Relaxed point defects in Na8SiMg9Al6P16 (Cm)

Each is one defect in a periodic cell, named by the atoms that it adds and removes. Nearby atoms may have rearranged, and its site needn't be the most stable one. Unless it was free, the lattice is the bulk crystal's, which may come from another functional.

One interstitial P atom (Al12Mg18Na16P33Si2, charge -3), loosely relaxed in r2SCAN:
81
Lattice="-7.1277 -8.2108 7.0897 7.1277 -8.2108 -7.0897 7.1491 -8.2108 7.136" pbc="T T T"
Na 7.137 -8.225 -5.355
P 5.148 -10.346 -4.203
P 5.142 -6.193 -4.173
P 9.15 -12.544 -2.875
Mg 4.6 -8.281 -2.86
Mg 4.619 -12.34 -2.627
Na 7.364 -10.279 -1.863
P 6.014 -12.31 -0.589
Al 9.793 -12.4 -0.524
Al 2.685 -4.242 -0.507
Mg 2.554 -8.616 -0.359
P 5.236 -8.326 -0.43
Al 1.971 -12.016 -0.247
P 1.687 -14.259 0.505
Mg 4.431 -14.004 0.487
P 1.891 -2.253 0.513
P 0.677 -10.19 0.624
Al 4.563 -6.311 0.641
Al 11.667 -14.519 0.658
P 9.233 -14.418 0.737
P 2.101 -6.225 0.709
Al 5.469 -10.44 0.77
P 3.549 -11.44 1.376
Na 7.111 -16.369 1.805
Na -0.033 -4.178 1.842
Na 7.312 -12.655 1.922
Na -0.268 -12.493 1.883
Na -0.108 -7.976 1.963
Al 1.977 -10.349 2.657
Mg 2.574 -18.603 2.929
Mg 2.539 -14.128 2.873
P 5.225 -6.193 2.906
P 5.146 -18.256 3.022
P 5.102 -14.52 2.991
P 6.227 -10.261 3.01
Al 2.792 -6.225 3.009
Al 9.856 -18.479 3.092
Al 9.878 -14.463 3.093
P -2.075 -10.034 3.126
P -2.008 -6.284 3.055
Mg 4.544 -12.054 3.843
P 2.087 -8.313 3.949
P 2.027 -16.394 4.009
Mg 4.747 -8.496 3.993
P 9.147 -16.467 4.143
Si 4.353 -16.346 4.06
Si -2.782 -8.167 4.144
Mg 4.597 -20.511 4.178
Mg -2.624 -12.252 4.185
P 9.107 -12.584 4.336
P 1.761 -12.129 4.305
P 9.121 -20.298 4.438
Na 7.031 -18.257 5.118
Na 0.066 -6.283 5.249
Na 7.043 -14.412 5.257
Na -0.124 -10.18 5.318
Na 0.026 -14.323 5.355
Na 7.197 -10.391 5.547
P 5.122 -16.325 6.19
P -2.028 -8.108 6.307
Mg 2.657 -8.292 6.444
Mg 2.568 -16.414 6.472
Al 2.605 -12.254 6.523
P 5.039 -12.175 6.498
Mg -4.627 -8.168 6.531
P 5.095 -20.755 6.619
P -1.999 -12.484 6.63
P 5.225 -8.293 6.608
P 2.061 -18.6 7.567
Mg -2.646 -10.214 7.631
Mg 4.761 -18.417 7.695
Mg 4.46 -14.348 7.675
P 1.873 -14.205 7.653
Al 4.517 -10.261 7.756
P 2.025 -10.322 7.855
Na 0.204 -16.232 8.851
Na -0.011 -12.278 8.887
Mg 2.265 -18.564 10.068
Mg 2.582 -14.156 10.115
P 2.081 -16.343 11.216
Na -0.017 -14.416 12.446

One interstitial P atom (Al12Mg18Na16P33Si2, charge +2, atomic moments summing to 0.5 μB), loosely relaxed in r2SCAN:
81
Lattice="-7.1277 -8.2108 7.0897 7.1277 -8.2108 -7.0897 7.1491 -8.2108 7.136" pbc="T T T"
P 5.228 -10.296 -4.211
P 5.188 -6.082 -4.196
P 9.09 -12.483 -2.87
Mg 4.562 -12.346 -2.912
Mg 4.651 -8.198 -2.939
Na 7.155 -10.367 -1.736
Al 2.649 -12.243 -0.551
Mg 2.657 -8.254 -0.615
Al 2.727 -4.354 -0.579
Al 9.809 -12.36 -0.533
P 5.109 -12.291 -0.48
P 5.273 -8.289 -0.478
P 8.985 -10.424 0.51
Mg 4.307 -14.454 0.594
P 1.73 -14.113 0.558
Al 4.555 -10.269 0.644
Al 11.723 -14.417 0.663
P 9.227 -14.336 0.711
P 2.072 -10.306 0.72
Al 4.581 -6.335 0.681
P 2.074 -6.186 0.739
Na 7.106 -12.415 1.748
Na -0.05 -12.179 1.8
Na 0.071 -8.214 1.81
Na -0.043 -4.27 1.791
Na -0.048 -16.324 1.892
Na 7.243 -16.38 1.958
P 5.21 -10.323 2.901
P 5.222 -6.128 2.925
Mg 2.617 -18.561 2.971
Al 9.905 -18.442 3.039
P 5.121 -14.586 2.999
Al 9.903 -14.388 3.032
Mg 2.489 -14.215 2.967
Al 2.761 -10.249 3.033
P -1.986 -10.024 2.954
P -1.952 -6.302 2.97
Al 2.772 -6.181 3.047
P 5.221 -18.261 3.138
Si -2.799 -8.136 3.873
P 2.03 -16.419 4.043
Si 4.36 -16.388 4.118
P 9.183 -16.417 4.063
P 2.035 -8.208 4.062
Mg 4.578 -20.475 4.202
Mg 4.567 -12.392 4.181
Mg -2.571 -12.206 4.182
Mg 4.692 -8.228 4.184
P 9.096 -20.309 4.285
P 9.073 -12.541 4.288
P 1.949 -12.107 4.282
Na 0.041 -10.16 5.207
Na 0.032 -6.171 5.236
Na 7.084 -22.286 5.289
Na 7.117 -14.495 5.263
Na 7.092 -10.474 5.273
Na 7.158 -18.384 5.357
Na 0.044 -14.312 5.35
P -3.736 -9.996 5.78
P 5.149 -16.414 6.242
P -2.295 -8.337 6.153
Mg -5.149 -7.95 6.394
Mg 2.492 -16.429 6.499
Mg 2.694 -8.214 6.513
P 5.136 -20.635 6.63
P -1.959 -12.579 6.617
Al 2.697 -12.245 6.564
P 5.173 -12.191 6.616
P 5.353 -8.212 6.65
P -5.097 -10.419 7.477
Mg 4.462 -18.422 7.637
Mg 4.492 -14.405 7.628
P 1.894 -14.207 7.58
Al 4.599 -10.209 7.75
P 2.099 -10.29 7.822
Mg -2.355 -10.456 7.872
Na 0.055 -16.448 8.808
Na 0.098 -12.346 8.906
Mg 2.52 -18.629 10.012
Mg 2.56 -14.141 9.977
P 2.016 -16.353 11.037

One interstitial P atom (Al12Mg18Na16P33Si2, charge -2, atomic moments summing to 0.4 μB), loosely relaxed in r2SCAN:
81
Lattice="-7.1277 -8.2108 7.0897 7.1277 -8.2108 -7.0897 7.1491 -8.2108 7.136" pbc="T T T"
Na 7.134 -8.255 -5.36
P 5.154 -10.358 -4.198
P 5.161 -6.186 -4.18
P 9.14 -12.544 -2.862
Mg 4.633 -8.276 -2.881
Mg 4.602 -12.357 -2.65
Na 7.352 -10.326 -1.899
Al 9.788 -12.403 -0.518
P 5.922 -12.302 -0.548
P 5.33 -8.254 -0.464
Al 2.692 -4.238 -0.511
Al 1.975 -12.109 -0.355
Mg 2.656 -8.597 -0.37
P 1.698 -14.278 0.502
Mg 4.41 -14.073 0.483
P 1.883 -2.262 0.516
P 0.855 -10.22 0.647
Al 4.587 -6.28 0.645
Al 11.672 -14.505 0.663
P 9.233 -14.408 0.749
Al 5.502 -10.337 0.717
P 2.124 -6.229 0.707
P 3.491 -11.27 1.211
Na 7.122 -16.361 1.825
Na -0.029 -4.189 1.834
Na 7.297 -12.627 1.92
Na -0.263 -12.462 1.87
Na -0.116 -8.003 1.923
Al 2.023 -10.332 2.768
Mg 2.571 -18.607 2.928
Mg 2.498 -14.176 2.894
P 5.22 -6.18 2.918
P 5.147 -18.239 3.028
P 5.081 -14.501 2.996
P 6.104 -10.277 2.994
Al 2.788 -6.216 3.009
Al 9.865 -18.474 3.084
Al 9.892 -14.461 3.1
P -2.057 -10.041 3.092
P -2.008 -6.298 3.054
Mg 4.518 -12.079 3.899
P 2.019 -16.406 4.023
Mg 4.718 -8.469 4.019
P 2.062 -8.29 3.977
Si 4.341 -16.35 4.072
Si -2.781 -8.179 4.13
Mg 4.597 -20.495 4.187
P 9.174 -16.472 4.159
Mg -2.607 -12.259 4.185
P 9.115 -12.578 4.331
P 1.796 -12.136 4.308
P 9.093 -20.317 4.388
Na 7.034 -18.255 5.149
Na 7.057 -14.413 5.284
Na -0.126 -10.184 5.345
Na 0.049 -6.268 5.277
Na 0.017 -14.318 5.373
Na 7.208 -10.397 5.507
P 5.116 -16.357 6.216
P -2.033 -8.125 6.292
Mg 2.531 -16.416 6.485
Al 2.63 -12.256 6.548
P 5.059 -12.181 6.516
Mg 2.657 -8.28 6.467
Mg -4.635 -8.199 6.516
P 5.098 -20.725 6.631
P -1.987 -12.46 6.631
P 5.23 -8.284 6.612
P 1.978 -18.615 7.576
P 1.873 -14.206 7.649
Mg -2.651 -10.209 7.642
Mg 4.607 -18.429 7.697
Mg 4.463 -14.359 7.679
Al 4.53 -10.259 7.758
P 2.035 -10.318 7.854
Na 0.201 -16.218 8.901
Na -0.004 -12.27 8.891
Mg 2.338 -18.583 10.064
Mg 2.58 -14.185 10.099
P 2.074 -16.37 11.204
Na -0.038 -14.443 12.433

One interstitial Mg atom (Al12Mg19Na16P32Si2, charge +1, atomic moments summing to 0.3 μB), relaxed in r2SCAN:
81
Lattice="-7.1277 -8.2108 7.0897 7.1277 -8.2108 -7.0897 7.1491 -8.2108 7.136" pbc="T T T"
P 5.193 -10.299 -4.215
P 5.193 -6.123 -4.215
Mg 4.646 -8.211 -2.966
Mg 4.583 -12.384 -2.935
P 9.08 -12.493 -2.815
Na 7.168 -10.304 -1.743
Na 7.139 -13.966 -1.353
Al 2.664 -12.282 -0.554
Mg 2.682 -8.212 -0.64
Al 2.664 -4.141 -0.554
Al 9.851 -12.355 -0.514
P 5.115 -12.191 -0.476
P 5.268 -8.211 -0.486
P 1.868 -14.228 0.506
P 9.02 -10.417 0.531
P 1.868 -2.195 0.506
Mg 4.467 -14.431 0.574
Al 4.551 -10.199 0.636
Al 4.551 -6.223 0.635
Al 11.698 -14.424 0.661
P 9.213 -14.318 0.736
P 2.068 -10.308 0.691
P 2.068 -6.115 0.69
Na 0.031 -8.215 1.148
Na 0.039 -16.422 1.747
Na 7.131 -12.36 1.848
Na -0.015 -12.284 1.77
Na -0.015 -4.139 1.77
Na 7.177 -16.422 1.899
Mg 2.534 -18.591 2.932
Mg 2.534 -14.253 2.932
P 5.181 -10.309 2.9
P 5.18 -6.113 2.899
P 5.157 -18.269 3.035
P 5.157 -14.575 3.035
Al 2.738 -10.288 3.007
P -1.95 -10.05 3.02
P -1.95 -6.372 3.02
Al 2.738 -6.134 3.007
Al 9.895 -18.464 3.054
Al 9.895 -14.38 3.054
P 2.033 -8.211 4.013
P 2.049 -16.422 4.068
Si 4.376 -16.422 4.093
P 9.16 -16.422 4.055
Si -3.012 -8.211 4.066
Mg -0.444 -8.211 4.064
Mg 4.575 -20.454 4.193
Mg 4.575 -12.39 4.193
Mg -2.545 -12.249 4.155
Mg 4.72 -8.211 4.172
P 9.104 -20.347 4.284
P 9.104 -12.498 4.284
P 1.953 -12.141 4.274
Na 7.124 -18.404 5.233
Na 7.124 -14.442 5.233
Na 0.041 -14.329 5.347
Na 7.155 -22.472 5.394
Na 7.155 -10.373 5.394
Na 0.011 -10.667 5.734
P 5.152 -16.423 6.247
P -1.945 -8.211 6.201
Mg 2.518 -16.422 6.513
Mg -4.704 -8.211 6.477
Mg 2.641 -8.211 6.521
P 5.163 -20.652 6.618
P -2.013 -12.443 6.614
Al 2.723 -12.278 6.576
P 5.163 -12.193 6.619
P 5.254 -8.211 6.64
P 1.893 -14.216 7.621
Mg 4.502 -18.445 7.683
Mg 4.503 -14.4 7.683
Mg -2.66 -10.202 7.664
P 2.085 -10.316 7.826
Al 4.57 -10.209 7.751
Na 0.044 -16.422 8.808
Na 0.003 -12.273 8.937
Mg 2.509 -18.602 10.046
Mg 2.509 -14.242 10.046
P 1.872 -16.422 11.171

One interstitial Al atom (Al13Mg18Na16P32Si2, charge +3), relaxed in r2SCAN:
81
Lattice="-7.1277 -8.2108 7.0897 7.1277 -8.2108 -7.0897 7.1491 -8.2108 7.136" pbc="T T T"
P 5.205 -10.311 -4.227
P 5.205 -6.11 -4.228
Mg 4.659 -8.211 -2.964
Mg 4.611 -12.365 -2.911
P 9.065 -12.463 -2.809
Na 7.185 -10.281 -1.736
Na 7.177 -13.943 -1.349
Al 2.689 -12.276 -0.552
Mg 2.676 -8.212 -0.648
Al 2.687 -4.146 -0.552
Al 9.85 -12.346 -0.504
P 5.14 -12.175 -0.461
P 5.257 -8.211 -0.483
P 1.91 -14.242 0.485
Mg 4.496 -14.406 0.577
Al 4.531 -10.187 0.642
Al 4.53 -6.236 0.642
Al 11.678 -14.414 0.655
P 9.199 -14.307 0.738
P 2.048 -10.317 0.681
P 2.046 -6.106 0.68
Na 0.067 -8.213 1.134
Na 0.027 -12.358 1.72
Na 0.027 -4.065 1.721
Na 0.023 -16.421 1.768
Na 7.119 -12.369 1.847
Na 7.209 -16.421 1.962
Mg 2.55 -18.573 2.926
Mg 2.551 -14.27 2.926
P 5.11 -10.296 2.919
P 5.109 -6.126 2.919
Al 9.908 -18.464 3.045
P 5.176 -18.266 3.022
P 5.177 -14.578 3.024
Al 9.907 -14.38 3.044
Al 2.672 -10.316 3.004
Al 2.671 -6.105 3.004
P -1.887 -9.952 3.065
P -1.885 -6.472 3.069
P 9.179 -16.422 4.048
P 1.835 -8.21 4.006
P 2.061 -16.421 4.068
Si 4.388 -16.422 4.084
Si -3.043 -8.213 4.06
Al -0.514 -8.214 4.074
Mg 4.563 -20.439 4.197
Mg 4.564 -12.404 4.197
Mg -2.518 -12.268 4.178
Mg 4.708 -8.211 4.179
P 9.139 -20.356 4.288
P 9.137 -12.488 4.288
P 1.937 -12.17 4.281
Na 7.141 -18.408 5.229
Na 7.142 -14.436 5.232
Na 7.123 -22.425 5.422
Na 0.057 -14.353 5.354
Na 7.123 -10.419 5.422
Na 0.046 -10.695 5.746
P -1.886 -8.211 6.094
P 5.184 -16.421 6.233
Mg 2.544 -16.421 6.501
Mg -4.776 -8.211 6.477
Mg 2.595 -8.212 6.536
P 5.163 -20.638 6.632
P -1.99 -12.46 6.628
Al 2.723 -12.286 6.586
P 5.163 -12.206 6.633
P 5.211 -8.211 6.626
P 1.923 -18.608 7.639
P 1.924 -14.235 7.639
P -5.219 -10.391 7.575
Mg 4.522 -18.42 7.659
Mg 4.523 -14.424 7.661
Mg -2.634 -10.228 7.666
Al 4.551 -10.219 7.745
P 2.07 -10.327 7.828
Na 0.023 -16.421 8.764
Na -0.011 -12.268 8.941
Mg 2.438 -18.62 10.045
Mg 2.439 -14.224 10.047
P 1.894 -16.422 11.158

One interstitial Si atom (Al12Mg18Na16P32Si3, charge +4), relaxed in r2SCAN:
81
Lattice="-7.1277 -8.2108 7.0897 7.1277 -8.2108 -7.0897 7.1491 -8.2108 7.136" pbc="T T T"
P 5.212 -10.311 -4.23
P 5.212 -6.111 -4.23
Mg 4.662 -8.211 -2.959
Mg 4.635 -12.353 -2.902
P 9.051 -12.446 -2.805
Na 7.192 -10.269 -1.731
Na 7.195 -13.957 -1.362
Mg 2.667 -8.212 -0.65
Al 2.703 -12.273 -0.55
Al 9.85 -12.35 -0.501
P 5.152 -12.169 -0.457
P 5.25 -8.211 -0.479
Al 2.702 -4.15 -0.55
P 1.932 -14.245 0.479
Mg 4.513 -14.394 0.58
Al 4.517 -10.183 0.64
Al 4.516 -6.24 0.64
Al 11.674 -14.41 0.657
P 9.195 -14.305 0.74
P 2.032 -10.321 0.677
P 2.032 -6.103 0.677
Na 0.072 -8.212 1.143
Na 0.032 -12.38 1.708
Na 0.032 -4.043 1.709
Na 0.011 -16.421 1.799
Na 7.105 -12.389 1.838
Na 7.224 -16.423 1.986
Mg 2.556 -18.564 2.925
Mg 2.556 -14.279 2.926
P 5.067 -10.291 2.925
P 5.067 -6.131 2.925
Al 9.917 -18.458 3.042
P 5.183 -18.267 3.02
P 5.184 -14.577 3.02
Al 9.917 -14.386 3.042
Al 2.635 -10.338 3.002
Al 2.635 -6.084 3.001
P -1.817 -9.909 3.087
P -1.817 -6.514 3.088
P 9.187 -16.422 4.048
P 1.703 -8.211 4.006
P 2.067 -16.422 4.073
Si 4.395 -16.422 4.08
Si -3.068 -8.212 4.054
Si -0.567 -8.212 4.07
Mg 4.552 -20.432 4.199
Mg 4.554 -12.412 4.2
Mg -2.493 -12.28 4.188
Mg 4.787 -8.211 4.186
P 9.161 -20.356 4.291
P 9.161 -12.488 4.291
P 1.924 -12.186 4.285
Na 7.151 -18.403 5.223
Na 7.152 -14.441 5.224
Na 7.11 -22.384 5.44
Na 0.065 -14.365 5.359
Na 7.111 -10.459 5.439
Na 0.066 -10.681 5.731
P -1.825 -8.212 6.037
P 5.202 -16.422 6.226
Mg 2.566 -16.422 6.498
Mg -4.864 -8.211 6.481
Mg 2.583 -8.211 6.544
P 5.162 -20.635 6.633
P -1.977 -12.464 6.633
Al 2.724 -12.283 6.588
P 5.162 -12.208 6.634
P 5.199 -8.211 6.629
P 1.949 -18.602 7.646
Mg 4.545 -18.414 7.644
Mg 4.546 -14.43 7.644
P 1.95 -14.242 7.646
P -5.196 -10.388 7.568
Mg -2.616 -10.24 7.669
Al 4.547 -10.223 7.747
P 2.068 -10.329 7.83
Na 0.022 -16.421 8.73
Na -0.023 -12.244 8.929
Mg 2.365 -18.635 10.049
Mg 2.367 -14.209 10.05
P 1.888 -16.422 11.153

P in place of one Na atom (Al12Mg18Na15P33Si2, charge +2), relaxed in r2SCAN:
80
Lattice="-7.1277 -8.2108 7.0897 7.1277 -8.2108 -7.0897 7.1491 -8.2108 7.136" pbc="T T T"
P 5.098 -10.31 -4.223
P 5.095 -6.119 -4.223
Mg 4.663 -8.215 -3.017
P 9.213 -12.453 -2.855
Mg 4.537 -12.396 -2.912
Na 7.133 -10.367 -1.682
Mg 2.499 -8.218 -0.613
P 5.112 -8.216 -0.557
Al 2.69 -12.284 -0.534
Al 9.859 -12.328 -0.529
P 5.141 -12.202 -0.484
Al 2.686 -4.149 -0.535
Mg 4.572 -14.453 0.535
P 1.945 -14.253 0.517
P 9.023 -10.404 0.524
Al 11.645 -14.421 0.628
Al 4.508 -10.217 0.61
Al 4.507 -6.215 0.61
P 9.179 -14.277 0.678
P 2.041 -10.331 0.71
P 2.038 -6.105 0.708
Na 0.022 -16.41 1.64
Na 7.174 -12.284 1.722
Na -0.006 -12.274 1.777
Na -0.013 -4.173 1.77
Na 0.025 -8.226 1.912
P 6.94 -16.427 2.534
Mg 2.436 -18.574 2.908
Mg 2.47 -14.286 2.908
P 5.22 -10.285 2.859
P 5.218 -6.146 2.859
Al 9.801 -18.537 2.986
Al 9.798 -14.316 2.986
Al 2.775 -10.25 3.012
P -1.976 -10.074 3.034
P -1.973 -6.36 3.032
Al 2.772 -6.185 3.01
P 5.429 -18.082 3.068
P 5.424 -14.768 3.069
P 8.851 -16.426 3.91
P 2.026 -8.218 4.031
P 2.114 -16.428 4.1
Si -2.766 -8.216 4.075
Mg 4.707 -20.508 4.184
Si 4.371 -16.428 4.25
Mg 4.713 -12.343 4.187
Mg -2.595 -12.246 4.178
P 2.09 -12.194 4.235
Mg 4.643 -8.216 4.179
P 9.053 -20.361 4.311
P 9.049 -12.492 4.31
Na 0.016 -10.194 5.277
Na 0.02 -6.242 5.269
Na 7.207 -22.57 5.396
Na 0.014 -14.266 5.401
Na 7.206 -10.279 5.397
Na 7.139 -18.539 5.538
Na 7.139 -14.322 5.532
P -1.934 -8.218 6.187
P 5.206 -16.428 6.326
Mg -4.554 -8.215 6.452
Mg 2.553 -8.216 6.537
P 5.193 -20.644 6.63
Mg 2.534 -16.427 6.571
P -1.99 -12.442 6.605
Al 2.734 -12.314 6.561
P 5.194 -12.209 6.633
P 5.224 -8.215 6.637
P 1.897 -14.238 7.614
P -5.186 -10.389 7.604
Mg -2.561 -10.191 7.63
Mg 4.502 -18.449 7.727
Mg 4.503 -14.406 7.725
Al 4.521 -10.219 7.719
P 2.053 -10.365 7.768
Na 0.044 -16.425 8.835
Na 0.045 -12.359 8.81
Mg 2.54 -18.593 10.048
Mg 2.543 -14.26 10.048
P 2.044 -16.426 11.168

P in place of one Na atom (Al12Mg18Na15P33Si2, charge -2), relaxed in r2SCAN:
80
Lattice="-7.1277 -8.2108 7.0897 7.1277 -8.2108 -7.0897 7.1491 -8.2108 7.136" pbc="T T T"
P 5.704 -10.272 -4.231
P 5.172 -6.135 -4.201
Mg 4.507 -12.104 -3.039
Mg 4.609 -8.38 -3.046
P 9.126 -12.507 -2.808
Na 7.182 -10.346 -1.742
Al 2.671 -12.264 -0.56
Mg 2.665 -8.227 -0.595
Al 2.696 -4.163 -0.584
Al 9.852 -12.362 -0.503
P 5.11 -12.195 -0.525
P 5.266 -8.243 -0.49
P 1.906 -14.228 0.497
P 9.007 -10.41 0.519
Mg 4.544 -14.459 0.563
Al 4.567 -10.226 0.635
Al 4.543 -6.247 0.602
Al 11.722 -14.405 0.668
P 9.25 -14.307 0.717
P 2.071 -10.309 0.727
P 2.075 -6.12 0.708
Na 0.109 -16.343 1.714
Na 0.063 -4.183 1.741
Na 7.142 -12.433 1.787
Na 0.02 -12.276 1.79
P 6.67 -17.951 1.934
Na 0.02 -8.16 1.884
Mg 2.407 -18.565 2.897
Al 8.745 -18.308 2.907
Mg 2.571 -14.207 2.927
P 5.213 -10.295 2.9
P 5.21 -6.112 2.874
Al 9.861 -14.38 3.041
Al 2.756 -10.238 3.038
P -1.988 -10.003 3.002
P -2.013 -6.248 3.035
Al 2.764 -6.163 3.022
P 5.153 -14.534 3.055
P 4.98 -18.208 3.259
P 2.047 -8.191 4.047
Si -2.804 -8.132 4.03
P 2.028 -16.371 4.097
P 9.193 -16.362 4.137
Mg -2.567 -12.236 4.11
Mg 4.591 -20.488 4.222
Si 4.336 -16.276 4.209
Mg 4.606 -12.366 4.198
Mg 4.679 -8.197 4.18
P 9.023 -20.272 4.293
P 9.087 -12.468 4.259
P 1.962 -12.103 4.277
Na 7.139 -14.463 5.242
Na 0.018 -14.348 5.305
Na -0.045 -6.186 5.281
Na 7.205 -22.489 5.392
Na 7.201 -10.325 5.385
Na 7.036 -18.399 5.491
Na 0.049 -10.151 5.51
P -2.002 -8.191 6.122
P 5.153 -16.353 6.34
Mg -4.584 -8.213 6.422
Mg 2.514 -16.399 6.538
P -2.015 -12.509 6.526
Mg 2.695 -8.192 6.536
Al 2.782 -12.253 6.554
P 5.247 -12.192 6.605
P 5.341 -8.161 6.621
P 5.191 -20.613 6.651
P -5.166 -10.41 7.532
P 1.913 -14.19 7.593
Mg -2.509 -10.234 7.633
Mg 4.482 -18.403 7.695
Mg 4.527 -14.347 7.719
P 2.389 -10.302 7.781
Al 4.759 -10.196 7.872
Na -0.049 -12.474 8.671
Na 0.051 -16.426 8.83
Mg 2.54 -18.556 10.037
Mg 2.531 -14.152 10.042
P 2.006 -16.365 11.115

P in place of one Na atom (Al12Mg18Na15P33Si2, charge -4), relaxed in r2SCAN:
80
Lattice="-7.1277 -8.2108 7.0897 7.1277 -8.2108 -7.0897 7.1491 -8.2108 7.136" pbc="T T T"
Na 7.213 -8.358 -5.412
P 5.339 -6.268 -4.303
P 5.238 -10.327 -4.246
P 9.026 -12.542 -2.886
Mg 4.592 -12.317 -2.865
Mg 4.753 -8.26 -2.943
Na 7.258 -10.386 -1.683
Al 9.839 -12.442 -0.574
Mg 2.808 -8.25 -0.611
Al 2.796 -4.175 -0.65
Al 2.74 -12.294 -0.52
P 5.228 -12.277 -0.456
P 5.432 -8.201 -0.504
P 1.881 -14.253 0.438
P 1.913 -2.276 0.479
Al 11.74 -14.527 0.57
Al 4.643 -6.211 0.569
P 2.133 -6.135 0.617
P 9.274 -14.414 0.734
P 2.486 -10.295 0.687
Al 4.825 -10.256 0.766
Mg 4.393 -14.397 0.852
Na -0.149 -8.211 1.77
Na 0.001 -4.185 1.756
Na 7.287 -12.474 1.862
P -0.309 -11.259 1.85
Na 7.205 -16.414 1.952
Mg 0.769 -13.379 2.434
Al 1.599 -10.423 2.858
P 5.683 -10.401 2.919
P 5.134 -6.209 2.863
Mg 2.547 -18.563 2.957
Al 10.027 -14.404 3.035
Al 2.692 -6.229 2.966
Al 9.924 -18.449 3.056
P 5.166 -18.283 3.058
P 5.373 -14.579 3.141
P -2.028 -6.241 3.08
P -2.148 -9.695 3.243
Mg -2.153 -12.13 3.808
P 2.083 -16.367 4.023
Mg 4.465 -12.362 4.025
Mg 4.549 -8.491 3.979
P 1.928 -8.265 3.978
Mg 4.525 -20.523 4.101
Si 4.39 -16.35 4.091
P 9.277 -16.409 4.078
P 9.282 -12.518 4.219
P 9.109 -20.281 4.312
Si -2.936 -7.966 4.278
P 1.913 -12.178 4.406
Na 7.202 -14.443 5.309
Na 7.185 -10.395 5.345
Na -0.08 -6.229 5.318
Na 7.129 -22.558 5.366
Na 0.17 -14.407 5.442
Na -0.153 -10.129 5.362
Na 7.147 -18.637 5.751
P 5.194 -16.483 6.285
Mg 2.631 -8.284 6.438
P -2.034 -8.097 6.396
P 5.075 -20.798 6.477
Mg 2.599 -16.549 6.472
P -1.907 -12.428 6.494
P 5.226 -8.326 6.529
Mg -4.636 -8.232 6.545
Al 2.708 -12.337 6.61
P 5.141 -12.259 6.603
P 2.011 -18.711 7.634
Mg 4.5 -14.476 7.712
P 1.917 -14.297 7.663
Al 4.569 -10.278 7.718
Mg -2.615 -10.231 7.668
Mg 4.705 -18.581 7.849
P 2.088 -10.35 7.848
Na 0.142 -16.448 8.891
Na 0.007 -12.279 8.886
Mg 2.545 -18.467 10.119
Mg 2.532 -14.178 10.085
P 1.875 -16.285 11.275

P in place of one Na atom (Al12Mg18Na15P33Si2, charge -1, atomic moments summing to 0.5 μB), relaxed in r2SCAN:
80
Lattice="-7.1277 -8.2108 7.0897 7.1277 -8.2108 -7.0897 7.1491 -8.2108 7.136" pbc="T T T"
P 5.672 -10.292 -4.246
P 5.168 -6.143 -4.185
Mg 4.608 -8.388 -3.06
Mg 4.52 -12.145 -3.047
P 9.146 -12.5 -2.807
Na 7.151 -10.346 -1.729
Al 2.672 -12.257 -0.561
Mg 2.652 -8.213 -0.603
Al 2.716 -4.138 -0.556
Al 9.853 -12.364 -0.492
P 5.105 -12.183 -0.536
P 5.249 -8.223 -0.511
Mg 4.534 -14.436 0.549
P 1.897 -14.216 0.484
P 9.003 -10.415 0.522
Al 4.558 -10.211 0.623
Al 4.561 -6.226 0.605
Al 11.715 -14.415 0.679
P 9.241 -14.309 0.722
P 2.065 -10.3 0.716
P 2.092 -6.103 0.702
Na 0.087 -16.337 1.709
Na 0.046 -4.204 1.73
Na 7.14 -12.415 1.777
Na 0.013 -12.269 1.795
Na 0.038 -8.169 1.896
P 6.716 -17.716 2.102
Mg 2.343 -18.566 2.924
Al 8.865 -18.372 2.921
Mg 2.55 -14.194 2.907
P 5.212 -10.294 2.886
P 5.229 -6.12 2.874
P 5.133 -14.542 3.039
Al 9.864 -14.372 3.04
Al 2.758 -10.232 3.029
P -1.979 -10.021 2.998
P -2.004 -6.283 3.023
Al 2.777 -6.162 3.012
P 5.026 -18.239 3.291
Si -2.793 -8.16 4.033
P 2.052 -8.183 4.038
P 2.004 -16.361 4.084
P 9.164 -16.372 4.109
Mg -2.55 -12.237 4.139
Si 4.288 -16.265 4.181
Mg 4.599 -12.362 4.183
Mg 4.68 -8.204 4.182
Mg 4.601 -20.536 4.251
P 9.024 -20.311 4.279
P 9.106 -12.477 4.291
P 1.962 -12.102 4.262
Na 7.123 -14.457 5.234
Na 0.019 -14.319 5.314
Na -0.033 -6.179 5.275
Na 7.201 -22.511 5.392
Na 7.202 -10.326 5.387
Na 0.049 -10.143 5.377
Na 7.076 -18.441 5.533
P -1.978 -8.182 6.134
P 5.137 -16.382 6.288
Mg -4.584 -8.193 6.424
Mg 2.495 -16.412 6.532
Al 2.776 -12.277 6.535
Mg 2.681 -8.191 6.53
P -1.972 -12.443 6.58
P 5.238 -12.21 6.595
P 5.322 -8.177 6.63
P 5.194 -20.625 6.669
P 1.908 -14.201 7.59
P -5.155 -10.383 7.56
Mg 4.475 -18.41 7.693
Mg 4.523 -14.372 7.7
Mg -2.538 -10.171 7.651
P 2.34 -10.324 7.751
Al 4.735 -10.217 7.854
Na -0.014 -12.42 8.72
Na 0.049 -16.437 8.829
Mg 2.546 -18.578 10.04
Mg 2.541 -14.195 10.03
P 2.02 -16.39 11.123
